Relaxed structures: amorphous Zn50Ge19W16Hf15 oxide

A learned potential made each cell by melting and quenching, and DFT then relaxed it at 0 K.

A cell of the glass, with its volume free (Ge7Hf6O63W6Zn19), relaxed in r2SCAN+rVV10:
101
Lattice="10.7832 0 0 0 10.7832 0 0 0 10.7832" pbc="T T T"
O 2.99 3.044 0.114
O 9.056 9.26 0.346
Hf 2.215 6.597 0.389
Hf 9.911 7.302 0.363
O 7.871 1.105 0.688
Zn 6.663 5.06 0.676
Zn 1.256 3.52 0.841
O 8.197 6.303 0.884
O 0.976 8.418 0.946
O 0.649 5.492 1.041
W 1.723 10.097 0.987
O 5.846 3.13 1.076
O 3.844 5.354 1.186
O 0.449 0.463 1.404
Zn 9.317 0.145 1.505
Zn 4 3.315 1.743
O 5.408 7.854 1.698
O 2.887 10.011 2.317
O 9.851 7.092 2.45
O 2.608 7.046 2.536
O 6.475 5.54 2.655
Ge 8.234 6.17 2.688
O 1.676 3.565 2.778
Hf 4.51 6.243 2.93
Zn 6.225 9.074 2.9
Zn 0.907 5.609 2.962
O 8.217 9.676 3.016
O 3.869 2.115 3.207
O 6.078 0.207 3.31
O 9.174 1.362 3.257
O 8.831 4.696 3.51
Zn 2.102 8.585 3.516
Ge 7.789 0.455 3.812
Zn 9.593 8.48 3.762
O 6.669 2.609 3.899
O 1.377 0.952 4.008
O 7.963 7.29 4.15
W 2.181 2.474 4.241
O 3.875 4.884 4.189
O 5.061 7.85 4.269
O 0.443 9.185 4.256
Ge 7.631 3.887 4.537
Hf 5.146 1.489 4.686
O 0.603 6.056 4.709
Zn 10.197 1.772 4.843
O 0.884 3.173 5.368
O 2.827 9.007 5.365
O 6.641 5.142 5.482
O 7.788 0.364 5.593
O 3.413 2.072 5.601
O 5.077 10.361 5.619
O 8.826 3.204 5.655
Zn 10.356 4.685 5.746
Ge 7.552 6.678 5.777
Zn 4.619 5.071 5.923
Zn 1.984 6.345 5.929
W 4.551 8.667 5.922
Hf 0.805 9.481 6.193
O 10.458 0.555 6.367
O 6.033 2.397 6.424
O 6.657 8.037 6.434
O 3.809 6.798 6.472
O 8.966 6.08 6.577
Zn 8.105 9.535 6.648
O 9.823 8.652 6.8
Zn 7.976 1.887 6.967
O 0.75 5.329 7.264
O 1.395 7.875 7.324
O 3.873 4.05 7.372
O 1.816 10.725 7.46
Ge 4.864 2.642 7.713
O 4.466 8.883 7.769
O 9.95 2.589 7.918
Hf 10.389 6.922 7.939
W 0.538 1.128 8.013
O 4.256 1.064 8.129
Zn 2.035 4.28 8.173
Zn 3.081 7.451 8.38
O 7.575 10.244 8.393
O 1.721 2.411 8.586
Zn 5.424 10.338 8.724
O 7.796 2.167 8.949
O 9.617 5.119 9.094
O 8.83 7.625 9.243
O 10.607 0.247 9.321
O 5.515 3.264 9.266
O 2.766 5.662 9.403
W 9.294 3.439 9.506
Ge 8.022 9.134 9.68
Zn 3.28 1.545 9.77
O 0.579 7.069 9.752
Zn 4.305 4.633 9.984
O 5.728 6.107 10.097
O 6.29 8.948 10.107
O 2.562 10.637 10.317
O 5.42 0.787 10.38
O 3.579 8.005 10.367
W 6.644 2.068 10.606
O 10.521 2.896 10.651
O 7.929 3.755 10.71
Ge 5.277 7.663 10.746

A cell of the glass, with its volume free (Ge7Hf6O63W6Zn19), relaxed in r2SCAN+rVV10:
101
Lattice="10.8056 0 0 0 10.8056 0 0 0 10.8056" pbc="T T T"
O 9.855 9.261 0.568
O 7.335 5.919 0.828
O 6.845 8.765 0.799
O 4.75 6.804 0.912
O 1.691 4.084 1.097
O 1.737 9.089 1.201
O 0.429 6.7 1.299
O 8.679 0.534 1.467
Ge 6.369 7.229 1.496
O 5.808 1.085 1.552
Zn 3.272 7.844 1.568
O 4.943 3.69 1.849
Zn 6.886 4.306 1.82
Zn 7.025 10.338 1.832
O 2.962 1.256 1.873
W 10.518 8.268 1.877
W 4.513 2.029 2.362
O 0.084 1.881 2.489
W 1.331 4.934 2.625
O 2.59 6.355 2.639
Ge 9.16 1.666 2.716
O 8.085 3.018 2.699
O 10.389 4.664 2.733
Zn 2.181 10.429 2.683
O 9.096 7.65 2.773
O 3.859 9.231 2.963
O 6.381 7.768 3.21
O 0.418 9.242 3.258
O 7.033 5.411 3.546
O 2.152 3.433 3.559
O 6.305 10.267 3.645
Zn 8.746 4.465 3.896
Ge 0.979 2.183 3.999
O 4.783 1.834 4.095
W 5.109 8.933 4.285
O 1.566 0.563 4.382
O 9.122 0.989 4.366
O 1.111 5.668 4.519
Zn 2.454 7.045 4.526
Zn 5.434 5.513 4.635
Hf 8.082 7.311 4.689
O 4.414 7.207 4.752
O 9.224 9.052 4.993
Zn 7.78 10.402 4.965
O 10.74 3.041 5.168
O 9.354 5.883 5.184
Hf 0.279 9.824 5.294
O 1.79 8.504 5.519
O 6.591 8.669 5.563
O 4.251 9.965 5.582
O 8.082 3.568 5.704
Zn 5.734 2.082 5.76
O 5.478 3.978 6.047
O 6.729 6.232 6.087
Hf 0.162 4.988 6.163
O 7.289 0.963 6.314
Hf 9.236 2.001 6.358
O 10.748 0.686 6.505
O 2.073 4.606 6.707
Ge 7.023 4.6 6.667
O 8.468 7.669 7.019
O 4.303 1.47 7.15
Zn 6.354 7.822 7.303
O 0.203 9.165 7.272
Ge 4.206 10.491 7.269
O 0.098 6.592 7.399
Zn 1.903 7.871 7.387
O 9.971 3.609 7.619
Zn 1.048 0.71 8.021
O 5.644 9.801 7.97
O 2.675 10.131 8.02
Zn 7.367 0.065 8.057
O 3.416 6.742 8.112
W 9.784 8.06 8.111
Ge 2.793 5.079 8.192
O 7.588 4.626 8.339
O 8.742 1.606 8.415
O 4.187 4.046 8.617
Ge 3.758 2.347 8.672
O 8.96 9.676 8.725
O 2.015 2.21 8.794
O 6.247 7.399 9.124
W 9 3.394 9.343
O 1.135 7.962 9.381
O 1.655 4.96 9.503
Zn 7.63 6.199 9.729
O 9.379 7.155 9.653
O 0.536 0.017 9.775
Zn 4.43 7.112 9.757
O 4.497 1.462 9.933
O 7.222 0.133 10.05
Zn 5.904 9.375 9.992
O 9.789 4.753 10.132
Zn 0.385 6.241 10.142
Hf 2.055 9.51 10.052
Hf 9.366 0.239 10.27
Zn 1.159 3.173 10.306
O 3.975 9.009 10.295
O 10.148 2.249 10.363
Zn 6.265 1.754 10.48
O 7.544 3.149 10.45

A cell of the glass, with its volume free (Ge8Hf5O63W6Zn19), relaxed in r2SCAN+rVV10:
101
Lattice="11.016 0 0 0 11.016 0 0 0 11.016" pbc="T T T"
O 10.587 3.488 0.015
Hf 4.775 10.066 0.248
O 3.39 8.322 0.363
O 2.47 3.248 0.477
O 5.623 3.437 0.637
O 6.5 9.324 0.998
Zn 3.947 4.269 1.086
Zn 8.026 6.099 1.053
Zn 2.537 1.479 1.3
O 9.192 10.042 1.312
O 3.536 10.897 1.532
O 8.365 4.372 1.616
Zn 10.874 7.827 1.638
Hf 7.175 2.794 1.816
Zn 10.155 3.658 1.847
O 0.809 0.822 1.941
O 9.372 1.645 1.853
Zn 2.966 7.356 2.008
O 9.061 7.454 2.008
O 4.053 5.776 2.211
O 6.579 6.889 2.346
Hf 7.672 8.723 2.526
W 10.33 0.176 2.622
O 3.573 2.709 2.633
O 1.152 6.843 2.645
O 6.212 1.231 2.674
O 0.144 9.429 2.894
Ge 5.524 5.771 3.154
Zn 3.945 10.253 3.286
O 6.115 4.142 3.465
O 3.07 8.608 3.483
O 8.33 10.434 3.551
O 10.554 4.203 3.65
O 8.314 2.611 3.84
Zn 1.104 5.303 3.793
O 5.863 9.726 3.804
Ge 6.821 0.244 3.927
O 10.466 0.55 4.334
W 3.239 2.419 4.356
Hf 1.307 8.482 4.36
O 3.735 0.7 4.462
O 2.777 4.496 4.462
O 1.515 2.181 4.608
O 4.944 6.522 4.659
O 7.702 7.853 4.708
W 9.279 3.576 4.988
O 10.348 7.894 5.086
Zn 6.16 3.194 5.239
Ge 3.412 5.854 5.378
O 1.927 6.774 5.355
Zn 5.967 8.62 5.384
O 6.531 1.092 5.456
Zn 0.871 0.584 5.625
O 9.393 5.474 5.624
O 1.749 9.819 5.746
O 4.337 2.868 5.839
W 8.936 7.188 5.887
O 10.265 2.589 5.987
O 7.774 3.636 6.166
O 4.689 8.164 6.711
O 7.064 9.789 6.77
O 4.161 5.41 6.894
Ge 6.113 0.22 7.019
O 7.114 6.471 7.01
O 4.386 0.029 7.201
Zn 3.129 9.393 7.166
O 1.649 1.396 7.292
Ge 5.378 6.634 7.299
Zn 3.619 1.826 7.398
O 9.298 7.897 7.534
O 10.386 10.863 7.525
Zn 8.764 9.883 7.674
Zn 8.175 2.723 7.861
O 6.805 1.307 8.177
O 2.705 7.604 8.543
W 0.758 0.417 8.591
O 9.89 2.428 8.732
O 1.828 10.061 8.671
O 9.703 5.314 8.775
O 6.924 3.808 8.9
O 1.29 4.172 8.862
Zn 7.552 5.538 8.857
O 3.942 2.921 8.982
O 5.343 6.403 9.053
Ge 10.612 3.941 9.331
Zn 9.788 7.108 9.412
O 8.346 9.627 9.572
O 5.088 8.785 9.652
Ge 2.385 3.143 9.77
O 1.593 1.541 9.86
Hf 5.917 2.4 9.91
W 3.79 7.25 9.857
Zn 6.912 8.419 10.149
O 10.569 0.162 10.213
O 5.008 0.633 10.225
O 7.949 6.822 10.266
O 3.307 5.7 10.572
Zn 9.459 1.786 10.746
O 10.684 8.269 10.666
Ge 9.687 9.731 10.679
O 7.556 1.908 11.012

A cell of the glass, with its volume free (Ge7Hf6O63W6Zn19), relaxed in r2SCAN+rVV10:
101
Lattice="11.0347 0 0 0 11.0347 0 0 0 11.0347" pbc="T T T"
O 8.274 10.281 0.091
O 9.362 1.879 0.205
Zn 4.824 2.252 0.177
O 0.875 2.765 0.154
Zn 9.929 3.682 0.25
Zn 1.956 6.553 0.429
O 8.437 7.389 0.511
O 1.244 10.849 0.612
O 4.014 6.495 0.743
O 3.544 1.729 1.649
O 7.201 5.309 1.648
W 4.599 8.01 1.608
O 3.623 9.514 1.659
O 6.338 8.279 1.902
Zn 0.94 3.042 2.134
O 1.508 7.351 2.095
O 5.17 3.795 2.157
O 10.452 4.189 2.158
Hf 2.341 0.107 2.257
Hf 7.987 7.185 2.548
O 9.812 8.009 2.608
O 2.459 4.24 2.728
Ge 3.722 3.05 2.801
O 7.7 2.67 2.916
Ge 6.731 4.116 2.927
O 0.836 9.895 3.09
O 1.284 1.518 3.177
O 4.218 7.352 3.27
W 0.412 8.169 3.406
O 9.4 0.453 3.647
Ge 10.271 5 3.688
O 8.66 5.635 3.713
Zn 2.493 6.056 3.655
O 0.485 6.145 4.03
O 3.466 10.816 4.017
Ge 8.045 1.366 4.076
O 7.266 7.817 4.276
O 6.579 0.41 4.363
Zn 0.089 0.554 4.409
O 4.224 2.453 4.387
O 6.381 4.758 4.516
Zn 3.839 8.877 4.475
O 2.057 8.092 4.581
O 10.361 3.992 5.141
O 10.665 8.387 5.102
Zn 7.057 9.512 5.098
Hf 4.724 0.654 5.319
Zn 4.875 3.97 5.346
O 3.442 5.512 5.28
Zn 7.408 6.23 5.472
O 8.375 2.184 5.644
O 5.083 9.701 5.771
O 0.908 2.191 6.027
O 0.78 10.678 5.984
Hf 1.284 8.738 6.384
O 8.38 9.715 6.431
O 6.008 1.811 6.739
W 0.073 3.634 6.783
O 5.741 6.647 6.792
O 3.205 7.762 6.773
Zn 9.396 8.087 6.821
W 4.079 6.08 6.931
O 8.661 6.31 6.887
O 3.524 1.101 6.967
O 4.464 4.195 7.178
O 0.862 5.159 7.243
W 7.657 2.342 7.343
Hf 1.547 0.789 7.444
Zn 4.178 9.411 7.49
O 9.661 3.114 7.702
O 0.199 7.882 7.755
O 7.183 3.916 7.937
O 2.301 9.878 7.867
Zn 7.471 10.156 7.985
Zn 4.111 2.585 8.072
O 1.355 2.83 8.341
Zn 7.928 5.769 8.497
O 5.634 10.098 8.518
O 7.884 1.066 8.608
O 3.484 6.019 8.668
Zn 1.296 6.563 8.721
O 8.338 8.513 8.892
O 0.483 0.25 9.05
O 6.433 5.916 9.837
O 3.562 3.023 9.891
Ge 1.85 3.509 9.927
Zn 4.719 6.78 9.912
Hf 1.617 9.77 9.945
O 2.128 7.862 10.037
O 3.383 10.783 10.092
O 1.349 5.18 10.196
Ge 5.037 10.288 10.175
O 8.803 4.861 10.271
W 8.966 8.778 10.548
O 10.733 8.92 10.514
O 5.093 8.588 10.686
Zn 10.909 0.956 10.816
Zn 7.665 1.278 10.8
O 6.567 3.111 10.9
Ge 7.167 4.737 10.905
O 5.846 0.567 10.985

A cell of the glass, with its volume free (Ge7Hf6O63W6Zn19), relaxed in r2SCAN+rVV10:
101
Lattice="10.8546 0 0 0 10.8546 0 0 0 10.8546" pbc="T T T"
O 6.51 8.117 0.052
Zn 7.875 9.59 0.143
Ge 10.157 2.599 0.238
Zn 10.014 7.203 0.487
Hf 7.543 4.718 0.6
O 5.469 4.93 0.578
O 9.79 9.186 0.744
O 1.766 0.653 0.754
O 5.882 1.741 0.815
O 3.178 7.348 0.866
O 8.478 6.286 1.012
Zn 5.207 7.228 1.179
W 0.385 10.237 1.18
O 1.907 4.21 1.281
Zn 4.079 1.092 1.764
Zn 1.949 6.228 1.787
O 10.182 3.06 1.903
O 7.607 10.568 1.875
O 4.928 9.1 2.026
O 7.326 3.639 2.289
O 0.083 6.512 2.265
O 1.205 9.065 2.25
Zn 7.191 1.735 2.43
O 10.496 0.398 2.534
O 4.046 2.87 2.535
Zn 3.095 8.938 2.487
Zn 5.51 4.183 2.652
Ge 6.189 9.972 2.781
Ge 2.564 3.668 2.887
O 5.251 6.169 2.853
O 5.528 0.704 3.256
O 2.796 0.003 3.435
O 2.761 5.32 3.404
Hf 10.399 2.164 3.663
Zn 8.833 10.305 3.661
O 1.524 2.63 3.771
W 10.313 7.028 3.897
O 9.89 8.745 3.982
O 8.51 1.359 4.085
O 3.367 7.838 4.07
O 7.098 9.244 4.081
O 8.93 6.071 4.482
W 4.305 6.359 4.459
O 5.116 4.394 4.729
W 2.078 0.275 5.049
O 0.802 6.722 4.977
O 0.353 0.772 5.106
Zn 5.087 0.837 5.142
O 9.971 3.372 5.289
O 5.707 7.02 5.414
O 4.923 9.919 5.781
O 3.209 1.405 5.91
Zn 8.221 2.195 5.867
O 3.295 5.947 5.923
O 2.06 9.598 5.932
O 6.248 2.063 5.978
Hf 6.541 8.742 6.011
Zn 2.008 7.687 6.146
Ge 5.694 3.719 6.229
Zn 8.42 5.793 6.322
O 8.271 9.87 6.414
O 7.341 4.215 6.713
Ge 10.625 3.533 6.928
O 10.373 7.746 7.04
O 1.489 3.476 7.234
O 7.752 7.378 7.162
Zn 2.618 5.06 7.444
O 4.451 3.905 7.507
O 9.865 5.01 7.587
Zn 4.373 9.979 7.641
O 9.554 2.294 7.68
W 9.237 8.956 7.676
Zn 3.144 2.136 7.847
O 1.928 6.901 7.884
O 5.966 8.937 7.96
O 10.351 10.225 8.146
O 4.684 0.933 8.356
Zn 0.087 6.37 8.428
Zn 8.085 3.741 8.549
O 1.89 0.924 8.772
Zn 10.796 1.098 8.788
O 3.253 9.284 8.992
Hf 6.587 7.423 9.074
O 4.657 6.691 9.189
O 6.279 2.92 9.296
O 8.55 8.475 9.312
O 7.001 5.371 9.354
Hf 4.933 4.666 9.538
O 2.78 5.171 9.621
O 7.048 0.157 9.758
Hf 2.551 7.514 9.755
W 5.694 1.263 9.916
O 3.68 2.898 10.022
O 0.586 3.213 9.99
Ge 2.556 10.688 10.005
O 0.624 6.779 10.22
O 8.781 3.461 10.405
Ge 2.193 3.724 10.466
O 1.386 9.372 10.478
O 10.12 0.894 10.688
O 4.14 0.248 10.804

A cell of the glass, with its volume free (Ge7Hf5O60W6Zn18), relaxed in r2SCAN+rVV10:
96
Lattice="10.6082 0 0 0 10.6082 0 0 0 10.6082" pbc="T T T"
O 4.087 2.516 0.236
W 1.288 10.532 0.171
W 6.924 9.411 0.287
O 2.412 4.563 0.738
O 7.059 0.682 0.823
Zn 10.018 7.847 1.003
O 0.965 1.55 1.079
O 8.709 2.534 1.092
W 2.8 6.359 1.298
O 4.994 9.584 1.392
Zn 0.654 3.695 1.587
O 8.409 5.556 1.591
O 1.025 6.57 1.749
O 1.871 9.78 1.745
O 6.17 3.015 1.837
O 4.346 5.385 1.918
O 7.493 8.869 1.936
Hf 4.05 3.272 2.091
W 7.638 1.865 2.37
Zn 6.95 4.806 2.542
O 3.82 1.28 2.669
O 3.332 7.4 2.749
O 9.67 7.863 2.779
Ge 4.91 10.552 2.821
Zn 1.838 1.112 2.912
O 2.13 3.057 2.99
O 9.094 0.898 3.076
O 6.437 0.643 3.333
O 0.026 4.303 3.393
O 6.32 6.435 3.502
Zn 2.105 8.938 3.555
Hf 0.081 6.389 3.685
Hf 7.816 7.851 3.698
O 7.791 3.175 3.778
O 4.87 3.974 3.862
Hf 4.393 5.95 4.018
O 4.03 9.672 4.125
O 2.295 5.455 4.228
O 0.931 10.596 4.159
Ge 9.826 0.116 4.49
Ge 1.551 3.874 4.516
O 8.919 6.415 4.682
O 1.061 7.787 4.677
O 8.852 9.324 4.82
Zn 9.216 3.316 5.193
Zn 6.262 3.607 5.2
O 6.445 8.592 5.171
O 2.749 2.935 5.556
O 3.892 7.379 5.606
Ge 4.781 8.886 5.556
O 9.528 1.338 5.766
O 0.344 3.94 5.878
O 5.563 1.991 6.044
O 5.148 5.217 5.98
O 7.818 4.198 6.35
Zn 1.514 7.407 6.433
Zn 8.635 5.975 6.561
Zn 7.911 9.127 6.556
O 4.32 9.958 6.88
O 1.234 0.908 7.006
Ge 2.312 2.315 7.107
O 6.903 10.594 7.124
O 2.483 5.927 7.299
W 4.283 5.905 7.409
O 10.421 6.441 7.392
Ge 10.09 0.939 7.545
W 5.516 0.997 7.485
O 9.57 9.879 7.518
Zn 0.726 4.826 7.654
O 8.134 7.548 7.67
Zn 2.505 10.081 7.77
O 3.644 1.508 7.941
O 1.341 8.593 7.91
O 5.146 7.336 8.032
Zn 7.663 3.466 8.132
O 9.262 2.335 8.244
O 1.735 3.388 8.386
Hf 10.045 8.169 8.552
O 6.257 2.209 8.663
O 4.501 4.688 8.678
Zn 6.89 6.825 8.974
O 0.241 0.765 9.399
O 7.681 5.004 9.365
O 5.601 10.28 9.532
Zn 3.135 3.628 9.68
O 2.783 10.322 9.799
O 8.384 9.231 9.911
Zn 9.842 2.286 10.139
O 9.623 6.801 10.07
Zn 4.23 8.958 10.233
Zn 5.571 1.5 10.411
O 6.115 7.819 10.437
O 0.306 9.018 10.388
O 10.356 4.166 10.478
O 3.155 7.319 10.464
Ge 8.955 5.241 10.588
